Relaxed structures: amorphous SiO2/HfO2 with an oxide layer of 50% Dy and 50% Te

Each slab has the added oxide between SiO2 below and HfO2 above. Learned potentials melted, quenched and relaxed it. DFT then relaxed only its middle, for up to 12 steps.

A slab (Dy4Hf24O110Si24Te4), relaxed in r2SCAN:
166
Lattice="10.5 0 0 0 10.5 0 0 0 29" pbc="T T F"
O 1.002 2.716 5.002
O 2.278 7.878 5.023
O 2.104 0.169 5.064
O 9.487 4.816 5.119
O 1.642 5.239 5.13
O 3.65 2.209 5.267
O 10.461 9.365 5.326
Si 0.465 4.179 5.544
Si 2.14 1.703 5.616
Si 1.547 9.244 5.605
O 4.192 6.049 5.709
Si 2.596 6.413 5.728
O 9.032 7.354 5.71
O 7.857 9.764 5.672
O 6.905 5.936 5.767
O 5.622 3.816 5.866
O 6.033 1.217 6.038
Si 8.516 5.862 5.98
Si 9.152 8.893 6.138
Si 4.952 2.414 6.214
Si 5.515 5.344 6.381
Si 6.982 0.121 6.741
O 0.287 3.91 7.134
O 1.738 9.137 7.209
O 2.01 1.713 7.253
O 2.138 6.531 7.283
O 8.753 5.523 7.544
O 6.092 9.52 7.571
O 8.085 0.843 7.724
O 4.447 2.524 7.765
O 9.304 9.105 7.773
O 5.449 5.414 8.017
O 3.814 0.083 8.132
Si 2.284 7.912 8.106
Si 9.769 4.477 8.234
Si 3.244 1.565 8.295
O 3.886 8.082 8.354
Si 4.805 9.402 8.542
Si 8.874 10.387 8.832
O 8.863 3.326 8.932
O 10.395 5.378 9.444
O 1.332 7.87 9.381
Si 6.105 5.724 9.464
O 7.326 6.743 9.497
O 10.181 0.538 9.562
Dy 9.195 7.537 9.604
O 2.764 2.03 9.74
O 8.218 9.437 9.918
O 6.651 4.314 10.083
O 5.088 9.195 10.117
Si 8.075 3.54 10.35
O 4.944 6.415 10.417
O 7.762 2.121 11.012
Si 1.482 7.928 11.009
Si 4.657 7.906 11.034
O 1.315 3.888 11.08
Si 0.038 0.282 11.173
Si 2.196 2.515 11.213
O 9.017 4.489 11.301
Si 0.129 4.973 11.384
O 0.519 6.682 11.424
O 3.041 7.91 11.391
O 0.673 9.271 11.36
O 1.138 1.349 11.632
O 6.515 0.081 12.114
O 9.245 0.336 12.112
O 3.43 2.654 12.199
Si 7.803 1.09 12.3
O 5.575 8.101 12.352
O 5.841 3.599 12.693
Te 6.393 5.392 12.794
O 0.094 4.965 13.126
Si 5.83 9.534 13.166
O 7.685 1.712 13.747
O 4.349 9.983 13.66
Te 4.701 2.411 13.787
O 4.809 5.709 13.811
O 9.544 7.67 13.787
O 7.622 5.335 14.153
Te 0.281 6.418 14.351
O 6.849 9.317 14.392
O 3.27 3.082 14.789
O 3.799 7.716 15.001
Si 4.696 6.39 15.294
Dy 8.073 7.9 15.516
Te 3.394 9.513 15.459
O 5.72 2.83 15.604
Dy 7.32 0.873 15.722
O 9.67 6.013 15.835
O 6.148 6.671 15.971
Dy 7.513 4.228 16.081
O 4.939 10.304 16.162
O 8.895 9.889 16.254
O 8.842 2.488 16.397
O 3.957 5.434 16.373
O 1.73 2.861 16.945
Hf 3.602 3.098 16.877
O 3.204 8.931 17.421
Hf 10.284 2.974 17.728
O 8.52 7.805 17.743
O 6.502 0.833 17.846
O 6.326 4.652 17.887
O 8.856 4.669 17.864
O 0.653 8.075 17.89
Hf 9.908 9.671 17.946
O 0.812 4.862 18.027
O 0.361 0.954 18.053
O 3.607 1.374 18.121
Hf 4.969 6.108 18.18
O 5.71 8.103 18.2
Hf 9.967 6.36 18.314
Hf 4.825 10.089 18.301
O 3.778 4.215 18.589
O 8.835 2.641 19.309
O 3.309 6.593 19.264
Hf 2.163 8.263 19.35
Hf 1.986 1.009 19.386
O 8.558 9.866 19.368
Hf 7.447 1.196 19.543
Hf 7.54 4.472 19.487
Hf 2.128 4.808 19.505
Hf 7.323 8.075 19.455
O 3.346 9.889 19.734
O 1.226 2.886 19.843
O 8.606 6.35 19.8
O 6.095 6.237 19.929
O 0.824 9.815 19.904
O 6.299 2.85 20.001
O 0.853 6.482 19.961
O 6.106 9.909 19.981
O 2.062 1.118 21.602
O 7.309 1.114 21.59
O 2.066 4.616 21.609
O 7.312 4.621 21.593
O 2.063 8.111 21.602
O 7.311 8.113 21.597
O 4.783 1.107 21.791
O 10.038 1.117 21.792
O 4.788 4.61 21.799
O 10.039 4.613 21.796
O 4.786 8.107 21.797
O 10.037 8.114 21.79
Hf 0.656 2.865 22.091
Hf 5.899 2.858 22.074
Hf 0.657 6.364 22.087
Hf 5.905 6.36 22.084
Hf 0.654 9.864 22.082
Hf 5.9 9.859 22.079
Hf 3.318 1.106 23.187
Hf 8.566 1.113 23.176
Hf 3.321 4.607 23.192
Hf 8.566 4.613 23.179
Hf 3.318 8.105 23.188
Hf 8.569 8.114 23.179
O 7.274 2.866 23.542
O 7.274 9.869 23.548
O 2.027 2.858 23.566
O 4.47 2.853 23.609
O 9.714 2.862 23.612
O 2.026 6.365 23.564
O 4.47 6.355 23.615
O 7.276 6.365 23.558
O 9.716 6.365 23.605
O 2.027 9.863 23.553
O 4.47 9.856 23.612
O 9.716 9.864 23.605

A slab (Dy4Hf24O110Si24Te4), relaxed in r2SCAN:
166
Lattice="10.5 0 0 0 10.5 0 0 0 30" pbc="T T F"
O 3.56 4.599 5.339
O 1.228 3.155 5.542
O 6.222 5.467 5.593
O 5.62 2.829 5.665
O 1.014 5.761 5.692
O 0.452 0.403 5.936
O 6.392 0.08 6.05
Si 5.069 4.354 5.986
Si 2.032 4.522 5.991
O 8.871 6.285 6.007
O 6.923 8.059 6.114
O 0.21 8.219 6.197
Si 7.275 6.494 6.348
Si 0.953 1.858 6.503
Si 10.4 6.647 6.493
Si 6.131 1.59 6.617
Si 7.186 9.444 6.929
Si 10.399 9.663 6.869
O 8.786 9.761 7.04
O 2.431 1.623 7.112
O 7.603 1.926 7.177
O 10.278 2.245 7.557
O 4.848 4.446 7.592
O 2.263 4.556 7.603
O 5.017 1.381 7.771
O 8.531 4.134 7.932
O 7.056 6.276 7.94
Si 8.781 2.547 8.064
O 0.083 6.417 8.103
Si 3.51 1.493 8.305
O 0.661 9.747 8.315
O 6.623 9.384 8.464
Si 3.548 4.322 8.562
Si 7.683 5.137 8.871
O 3.064 0.186 9.114
O 3.448 2.837 9.209
O 8.669 2.044 9.592
O 3.749 5.465 9.644
Si 10.146 6.545 9.645
Si 1.537 10.171 9.596
O 6.621 4.331 9.773
O 8.789 5.726 9.914
Dy 6.536 0.223 10.118
O 9.809 8.064 10.085
O 0.64 0.747 10.413
O 0.912 6.047 10.523
O 8.711 10.398 10.577
O 1.837 9.033 10.741
Si 9.679 1.501 10.811
O 5.677 6.934 10.928
O 5.83 2.083 10.952
O 0.074 2.979 11.047
Si 4.517 5.832 11.013
Si 6.279 3.582 11.194
Si 9.073 8.959 11.21
O 5.563 9.524 11.592
O 5.029 4.494 11.769
O 7.805 8.194 11.803
Si 1.743 6.12 11.901
O 3.311 6.482 11.867
Si 6.178 8.097 11.973
O 8.959 1.571 12.317
O 7.495 3.748 12.257
Si 1.205 8.886 12.255
O 10.16 9.306 12.37
Si 0.631 3.392 12.489
O 1.622 4.665 12.577
Te 2.954 1.011 12.754
O 1.21 7.362 12.8
O 1.491 2.135 13.178
Si 8.491 2.874 13.201
O 2.084 9.885 13.215
O 9.891 3.721 13.476
O 5.92 7.626 13.506
O 3.685 1.136 14.411
O 7.9 2.599 14.646
Te 4.721 6.532 14.659
O 6.048 5.318 15.013
O 5 7.956 15.934
Dy 6.457 3.412 16.001
Te 9.356 5.94 15.967
O 5.916 1.137 16.11
O 1.636 8.207 16.184
Hf 3.977 1.421 16.433
O 4.17 3.36 16.412
O 3.647 5.967 16.51
O 9.297 7.718 16.591
Te 0.237 1.961 16.79
Dy 6.316 9.659 16.787
O 9.97 0.246 16.891
O 7.95 5.048 16.915
O 0.258 5.315 17.006
O 1.958 1.248 17.11
Hf 3.212 7.867 17.2
O 4.152 9.875 17.306
Hf 0.25 8.97 17.431
Hf 3.938 4.682 18.071
O 5.906 3.785 18.23
O 9.94 2.745 18.313
O 4.48 1.626 18.521
O 7.195 10.404 18.528
O 2.305 6.404 18.644
O 2.037 9.09 18.564
O 2.157 3.785 18.659
O 5.21 6.168 18.814
Hf 7.18 5.321 18.874
O 7.325 7.397 18.859
Hf 0.65 5.149 19.072
Hf 3.364 0.09 19.223
O 9.191 5.572 19.239
O 10.145 8.425 19.206
O 1.707 1.056 19.884
O 9.348 0.596 20.02
O 4.279 8.976 19.999
Si 7.853 10.405 19.983
Hf 5.601 2.485 20.081
O 7.509 3.533 20.097
Hf 9.219 2.555 20.316
O 4.153 3.802 20.273
Hf 8.946 7.368 20.329
Hf 5.652 7.516 20.376
Dy 2.249 7.722 20.396
Hf 2.369 2.768 20.489
O 0.443 3.603 20.607
O 0.47 6.396 20.826
O 7.637 9.002 20.767
O 7.108 1.093 20.867
O 4.022 1.213 20.915
O 7.242 6.184 20.958
O 3.966 6.543 21.003
O 5.657 2.307 22.55
O 2.17 7.552 22.546
O 5.663 7.556 22.546
O 2.154 2.303 22.553
O 9.148 2.309 22.554
O 9.156 7.557 22.552
O 2.162 5.025 22.745
O 5.662 5.027 22.748
O 2.159 10.277 22.742
O 5.663 10.28 22.741
O 9.161 10.279 22.744
O 9.162 5.031 22.756
Hf 0.41 0.893 23.035
Hf 3.91 0.894 23.03
Hf 7.41 0.899 23.033
Hf 0.415 6.14 23.035
Hf 3.914 6.143 23.032
Hf 7.411 6.146 23.038
Hf 2.16 3.557 24.138
Hf 5.659 3.557 24.138
Hf 9.158 3.558 24.142
Hf 2.164 8.805 24.131
Hf 5.663 8.808 24.13
Hf 9.162 8.81 24.136
O 0.404 2.261 24.508
O 3.909 2.263 24.505
O 7.403 2.265 24.511
O 0.419 7.511 24.502
O 3.918 7.514 24.503
O 7.408 7.516 24.51
O 0.414 4.703 24.568
O 3.908 4.707 24.563
O 7.409 4.708 24.567
O 0.412 9.952 24.561
O 3.912 9.956 24.555
O 7.414 9.959 24.558

A slab (Dy4Hf24O110Si24Te4), relaxed in r2SCAN:
166
Lattice="10.5 0 0 0 10.5 0 0 0 30" pbc="T T F"
O 8.038 7.598 5.451
O 1.297 8.131 5.536
O 9.515 9.741 5.473
O 1.598 0.231 5.701
O 1.614 5.299 5.653
O 8.597 4.931 5.836
O 6.602 9.758 5.93
O 2.584 2.646 5.95
Si 0.568 9.525 6.034
Si 8.099 9.102 6.08
O 4.185 0.449 6.411
O 0.085 3.268 6.448
Si 8.619 6.443 6.415
Si 1.216 6.733 6.377
Si 2.69 1.112 6.533
Si 1.607 3.85 6.458
O 10.165 6.702 6.816
Si 9.147 3.828 6.912
O 7.977 2.748 7.078
Si 5.559 10.349 7.069
O 2.138 6.81 7.712
O 8.351 9.051 7.692
O 0.426 9.484 7.66
O 6.371 1.012 7.816
O 7.773 6.522 7.787
O 2.039 4.202 7.977
O 2.243 1.185 8.103
O 9.152 0.88 8.278
Si 7.746 1.691 8.273
O 5.19 9.317 8.301
O 9.245 4.48 8.42
Si 9.56 9.828 8.448
Si 2.451 5.575 8.725
O 6.657 4.666 9.047
Si 8.066 5.465 8.968
O 4.051 5.562 8.97
Si 1.64 1.287 9.631
O 7.862 2.289 9.767
Si 5.26 9.849 9.834
Si 5.272 4.865 9.859
O 0.124 1.795 9.975
O 9.779 9.402 9.998
O 1.671 5.742 10.124
O 4.593 0.775 10.17
O 1.731 10.277 10.232
O 4.843 3.401 10.329
O 8.323 6.226 10.354
O 6.816 9.856 10.441
O 2.542 2.3 10.489
Si 9.228 2.27 10.678
Si 4.082 2.13 10.937
O 4.828 8.671 10.921
Si 0.548 9.496 11.033
O 9.5 3.789 11.116
O 5.824 5.687 11.185
O 1.091 8.018 11.387
Si 7.327 6.123 11.64
Si 1.47 6.466 11.551
Si 6.267 8.986 11.721
O 8.703 1.357 11.937
O 7.149 7.66 12.183
O 0.285 5.741 12.377
O 2.896 6.399 12.392
O 0.26 10.263 12.426
O 4.174 2.107 12.53
Si 9.652 4.566 12.524
O 8.139 5.249 12.741
O 5.986 9.665 13.112
Te 9.367 0.627 13.564
O 10.103 3.541 13.645
Te 3.572 7.751 13.619
O 8.601 9.467 13.711
Si 4.205 2.421 14.14
O 5.233 7.14 14.184
Hf 7.011 8.362 14.43
O 7.453 1.315 14.559
O 5.293 3.507 14.555
O 4.635 0.894 14.793
O 2.737 2.575 14.831
O 2.674 6.9 15.047
O 8.344 7.181 15.072
Si 6.175 0.675 15.386
Dy 0.675 3.787 15.516
Te 0.837 7.811 15.472
O 1.966 9.368 15.631
Dy 7.223 3.432 15.714
O 6.347 9.623 15.896
O 9.134 4.293 16.066
Dy 2.695 0.779 16.339
O 0.711 5.963 16.465
O 6.117 1.742 16.604
O 6.508 5.452 16.577
O 0.879 2.026 16.741
Dy 8.68 6.262 16.895
O 10.351 8.396 16.982
Te 4.735 5.506 17.117
O 4.53 0.273 18.128
O 4.744 7.16 18.118
O 7.452 3.297 18.188
O 4.821 3.932 18.239
O 7.398 7.729 18.196
O 2.134 3.881 18.346
O 1.944 0.209 18.403
O 9.974 0.327 18.52
O 1.958 7.381 18.514
O 7.114 0.246 18.552
Hf 5.944 1.976 18.623
Hf 0.951 5.552 18.593
Hf 5.932 9.095 18.556
Hf 0.563 2.095 18.781
O 10.098 3.988 18.831
Hf 0.596 9.099 18.797
O 9.771 6.595 18.939
Hf 3.296 0.277 19.912
Hf 8.373 3.671 19.905
Hf 8.544 0.281 19.982
O 4.405 2.058 20.009
Hf 3.379 3.85 19.97
Hf 3.352 7.271 19.993
Hf 8.265 7.36 19.989
O 4.446 9.003 19.977
O 9.609 8.972 20.147
O 4.32 5.57 20.214
O 9.591 2.019 20.257
O 1.889 2.017 20.361
O 7.072 2.044 20.422
O 1.793 5.538 20.43
O 7.504 5.501 20.379
O 7.021 9.024 20.41
O 1.905 9.104 20.442
O 3.033 0.287 22.082
O 8.284 0.287 22.087
O 3.031 3.787 22.085
O 8.283 3.787 22.088
O 3.034 7.287 22.081
O 8.285 7.286 22.087
O 0.505 0.287 22.275
O 5.755 0.287 22.279
O 0.503 3.788 22.279
O 5.753 3.785 22.279
O 0.504 7.287 22.278
O 5.758 7.286 22.278
Hf 1.619 2.038 22.566
Hf 6.871 2.037 22.571
Hf 1.619 5.538 22.565
Hf 6.87 5.535 22.569
Hf 1.621 9.037 22.564
Hf 6.871 9.036 22.569
Hf 4.284 0.285 23.669
Hf 9.536 0.285 23.67
Hf 4.282 3.784 23.669
Hf 9.534 3.786 23.673
Hf 4.284 7.285 23.666
Hf 9.534 7.287 23.671
O 2.988 2.038 24.041
O 8.24 2.039 24.046
O 2.987 5.541 24.04
O 8.238 5.538 24.045
O 2.989 9.04 24.038
O 8.239 9.039 24.044
O 0.181 2.035 24.093
O 5.43 2.036 24.096
O 0.181 5.537 24.094
O 5.428 5.534 24.091
O 0.182 9.037 24.091
O 5.43 9.035 24.091

A slab (Dy4Hf24O110Si24Te4), relaxed in r2SCAN:
166
Lattice="10.5 0 0 0 10.5 0 0 0 30" pbc="T T F"
O 6.117 7.909 5.423
O 3.55 8.438 5.361
O 8.722 7.001 5.594
O 0.806 8.001 5.556
O 2.307 5.9 5.803
O 5.354 0.035 6.02
Si 2.321 7.546 5.983
Si 4.986 8.916 6.048
O 6.654 5.325 6.064
Si 7.18 6.887 6.153
O 6.625 2.439 6.425
Si 10.06 7.42 6.46
Si 6.469 0.862 6.945
O 7.717 10.283 6.889
O 0.992 3.598 6.996
Si 6.401 3.985 7.006
Si 1.484 5.181 7.051
O 0.138 6.085 7.221
O 9.618 8.591 7.512
O 4.889 4.062 7.576
O 7.299 7.582 7.639
O 2.421 7.739 7.598
O 4.834 8.659 7.654
Si 8.091 9.01 7.876
O 7.447 4.266 8.205
Si 1.266 2.675 8.331
O 2.571 5.163 8.277
O 0.709 1.144 8.444
Si 3.432 8.661 8.448
O 2.777 10.134 8.441
O 2.889 2.609 8.522
O 6.251 1.048 8.57
Si 3.678 4.028 8.642
Si 1.512 0.067 9.359
O 7.768 9.546 9.37
O 6.1 6.276 9.531
Si 7.312 5.185 9.553
O 8.772 5.889 9.67
O 3.786 7.684 9.739
O 0.838 3.267 9.83
O 0.73 9.237 9.819
Si 6.958 0.375 9.86
O 4.131 4.774 10.043
Si 4.641 6.355 10.272
O 8.039 1.455 10.431
O 1.958 0.935 10.657
O 0.669 6.645 10.849
O 7.081 4.312 10.898
Si 9.549 6.346 11.005
O 5.842 10.479 10.968
Si 1.28 2.352 11.114
Si 0.42 8.284 11.118
O 9.283 7.965 11.251
Si 8.787 1.643 11.849
O 4.821 6.642 11.848
O 10.417 1.895 11.87
O 2.254 2.972 12.223
O 9.05 5.397 12.225
Si 7.712 4.41 12.406
O 0.981 8.941 12.431
Si 5.141 10.479 12.458
O 8.806 0.24 12.612
O 4.298 1.323 12.632
O 8.22 2.876 12.698
O 4.31 9.091 12.704
Te 7.587 8.98 13.11
Si 4.773 7.564 13.199
Si 3.271 2.365 13.365
O 6.779 4.849 13.586
O 6.354 10.448 13.563
Dy 0.262 0.063 13.666
O 6.274 7.735 13.875
O 2.274 1.246 14.221
O 3.962 3.517 14.175
O 3.978 6.81 14.36
O 8.744 9.007 14.531
Dy 5.251 5.019 15.103
O 1.344 9.308 15.146
Te 1.492 7.389 15.316
O 9.71 0.903 15.412
Te 2.962 0.231 15.825
Te 8.377 2.178 15.803
O 10.26 7.299 16.041
O 3.891 1.838 16.268
O 9.48 3.486 16.494
O 7.013 4.669 16.584
Dy 9.152 9.334 16.788
O 1.611 0.726 16.944
Dy 8.956 5.668 16.945
O 2.327 7.574 16.937
O 1.99 3.948 17.033
O 4.585 4.158 17.138
O 7.854 0.967 17.202
Si 3.363 3.114 17.168
O 7.844 7.597 17.222
Hf 6.356 4.232 18.435
O 0.278 9.394 18.509
O 5.567 2.29 18.644
O 0.192 5.902 18.552
O 5.536 6.187 18.636
O 3.008 2.436 18.671
O 5.695 9.518 18.742
O 2.866 9.472 18.823
O 8.188 9.557 18.818
O 0.45 2.402 18.877
Hf 1.556 0.635 19.03
Hf 1.455 4.241 19.009
O 2.721 5.93 18.993
Hf 1.695 7.725 18.951
Hf 6.808 7.77 18.97
Hf 6.851 0.787 19.111
O 8.015 5.566 19.05
O 7.913 2.833 19.313
Hf 9.534 2.343 20.3
Hf 4.268 2.451 20.308
Hf 4.254 6.034 20.269
Hf 9.508 6.066 20.271
Hf 9.503 9.41 20.294
Hf 4.279 9.48 20.294
O 5.313 4.245 20.353
O 0.188 7.71 20.429
O 0.146 0.554 20.524
O 5.386 0.73 20.631
O 10.289 4.233 20.556
O 5.359 7.752 20.589
O 2.817 0.77 20.696
O 2.687 4.042 20.724
O 8.097 7.696 20.674
O 2.832 7.765 20.721
O 8.117 0.672 20.761
O 9.163 2.449 22.4
O 3.914 2.452 22.402
O 3.915 5.941 22.4
O 9.163 5.946 22.4
O 3.917 9.441 22.396
O 9.169 9.444 22.4
O 1.384 2.444 22.591
O 6.634 2.446 22.594
O 1.385 5.943 22.591
O 6.635 5.944 22.596
O 1.389 9.444 22.598
O 6.64 9.443 22.588
Hf 2.501 0.696 22.881
Hf 7.752 0.696 22.876
Hf 2.504 4.195 22.883
Hf 7.753 4.195 22.883
Hf 2.504 7.693 22.878
Hf 7.756 7.693 22.882
Hf 5.166 2.444 23.987
Hf 10.415 2.445 23.985
Hf 5.166 5.942 23.988
Hf 10.417 5.944 23.985
Hf 5.169 9.442 23.98
Hf 10.416 9.443 23.987
O 1.06 0.696 24.41
O 3.869 0.697 24.352
O 6.311 0.691 24.401
O 9.117 0.698 24.353
O 1.064 4.192 24.408
O 3.87 4.202 24.361
O 6.315 4.191 24.412
O 9.121 4.202 24.358
O 1.066 7.692 24.408
O 3.873 7.695 24.351
O 6.316 7.696 24.409
O 9.123 7.696 24.357

A slab (Dy4Hf24O110Si24Te4), relaxed in r2SCAN:
166
Lattice="10.5 0 0 0 10.5 0 0 0 30" pbc="T T F"
O 10.174 3.996 5.372
O 0.719 6.55 5.44
O 10.313 9.225 5.533
O 7.575 3.194 5.674
O 9.475 1.37 5.764
O 2.319 4.42 5.751
O 6.128 1.006 5.85
O 4.923 3.544 6.025
Si 0.816 5 6.005
Si 9.132 2.937 6.081
Si 0.765 8.012 6.144
O 2.261 8.677 6.204
O 4.152 6.164 6.293
Si 10.264 0.127 6.417
Si 6.217 2.586 6.351
O 5.412 8.695 6.427
Si 3.755 4.588 6.524
O 3.888 0.28 6.604
O 1.303 0.606 6.633
Si 5.433 10.312 6.745
Si 2.505 10.096 7.006
Si 4.936 7.294 7.17
O 0.504 5.069 7.603
O 6.242 6.45 7.617
O 9.269 3.171 7.685
O 0.287 7.834 7.688
O 9.679 10.195 7.88
O 6.409 2.52 7.977
O 8.171 8.088 8.038
O 3.454 4.271 8.087
O 6.099 10.469 8.227
Si 9.619 8.668 8.438
Si 9.75 4.507 8.47
O 4.032 7.667 8.474
O 8.523 5.543 8.596
Si 7.463 6.754 8.609
O 2.544 9.824 8.598
Si 6.594 1.3 9.038
Si 3.274 8.667 9.478
O 8.124 1.386 9.596
Si 3.505 4.265 9.676
O 10.322 4.374 10.001
O 6.886 7.202 10.049
O 9.772 8.563 10.019
O 2.329 5.298 10.117
O 4.529 9.402 10.075
O 3.198 2.792 10.201
O 4.903 4.874 10.284
O 5.776 1.132 10.462
O 2.31 8.166 10.669
O 0.072 1.443 10.839
Si 0.975 5.033 10.937
Si 8.987 1.315 10.993
Si 5.146 10.317 11.202
Dy 2.115 1.55 11.418
Si 9.372 8.908 11.549
Si 6.757 7.73 11.571
O 0.617 6.422 11.666
O 8.688 10.35 11.667
Si 5.283 5.081 11.847
O 6.15 9.218 11.901
Si 1.48 7.774 12.042
O 8.408 2.392 12.07
O 1.375 3.968 12.14
O 8.291 7.827 12.136
O 3.929 0.275 12.164
O 5.803 6.59 12.236
O 6.426 4.061 12.303
O 0.294 8.888 12.319
O 3.917 4.811 12.692
Si 7.238 2.885 13.073
Si 2.617 4.018 13.234
O 2.848 2.413 13.38
O 2.325 7.712 13.384
O 6.276 1.728 13.601
Dy 4.403 0.999 14.2
O 7.964 3.669 14.344
O 2.271 4.66 14.662
O 1.552 10.439 14.735
Te 0.245 1.235 14.964
Te 5.223 6.125 15.425
Dy 2.269 8.433 15.44
O 4.099 10.022 15.929
O 4.017 2.147 16.039
O 9.314 5.433 16.023
O 1.166 2.355 16.1
Te 8.728 3.699 16.094
O 3.99 7.323 16.055
O 9.483 0.459 16.167
Hf 2.75 3.723 16.322
O 4.589 4.731 16.518
O 6.612 6.506 16.596
O 6.317 0.873 16.903
O 0.688 8.011 16.912
O 7.182 3.823 17.088
Dy 8.688 7.127 17.201
Te 4.489 0.719 17.361
Hf 8.072 0.138 17.61
O 1.788 4.637 17.672
O 7.282 8.852 17.692
Hf 6.007 4.626 18.563
O 4.585 3.248 18.718
O 9.605 9.499 18.705
O 9.982 3.345 18.842
O 9.945 6.489 18.905
Hf 0.803 8.263 18.87
O 5.02 9.788 18.942
O 4.824 6.379 18.957
O 7.401 6.367 19.061
Hf 6.009 8.046 19.216
Hf 0.798 4.849 19.319
O 2.297 9.364 19.295
O 7.977 0.962 19.416
O 1.836 6.704 19.704
O 7.229 3.791 19.892
O 2.6 1.338 20.134
Hf 8.87 2.875 20.362
Hf 3.772 2.86 20.513
O 2.345 4.382 20.499
Hf 3.658 10.193 20.491
Hf 3.582 6.226 20.556
Hf 8.754 6.626 20.559
O 7.497 8.422 20.578
Hf 8.917 9.998 20.56
O 4.633 8.113 20.934
O 10.094 8.213 20.945
O 4.859 4.72 21.05
O 9.822 4.803 20.992
O 4.955 1.227 21.078
O 9.929 1.167 21.074
O 3.61 2.968 22.662
O 8.861 2.97 22.666
O 3.601 6.454 22.665
O 8.851 6.454 22.667
O 3.608 9.957 22.664
O 8.861 9.957 22.665
O 0.884 2.959 22.857
O 6.135 2.963 22.859
O 0.878 6.456 22.861
O 6.127 6.462 22.866
O 0.885 9.954 22.853
O 6.131 9.958 22.86
Hf 5.02 1.212 23.148
Hf 10.271 1.206 23.147
Hf 10.266 8.205 23.149
Hf 5.014 4.71 23.152
Hf 10.261 4.706 23.152
Hf 5.014 8.209 23.152
Hf 2.352 2.959 24.244
Hf 7.603 2.962 24.249
Hf 2.347 6.454 24.248
Hf 2.351 9.954 24.244
Hf 7.601 9.959 24.246
Hf 7.598 6.459 24.252
O 3.642 1.211 24.613
O 8.894 1.211 24.613
O 3.638 4.708 24.622
O 8.888 4.71 24.628
O 3.639 8.207 24.619
O 8.891 8.207 24.617
O 1.203 1.204 24.672
O 6.454 1.21 24.674
O 1.197 4.706 24.678
O 6.447 4.71 24.681
O 1.2 8.207 24.677
O 6.449 8.214 24.682
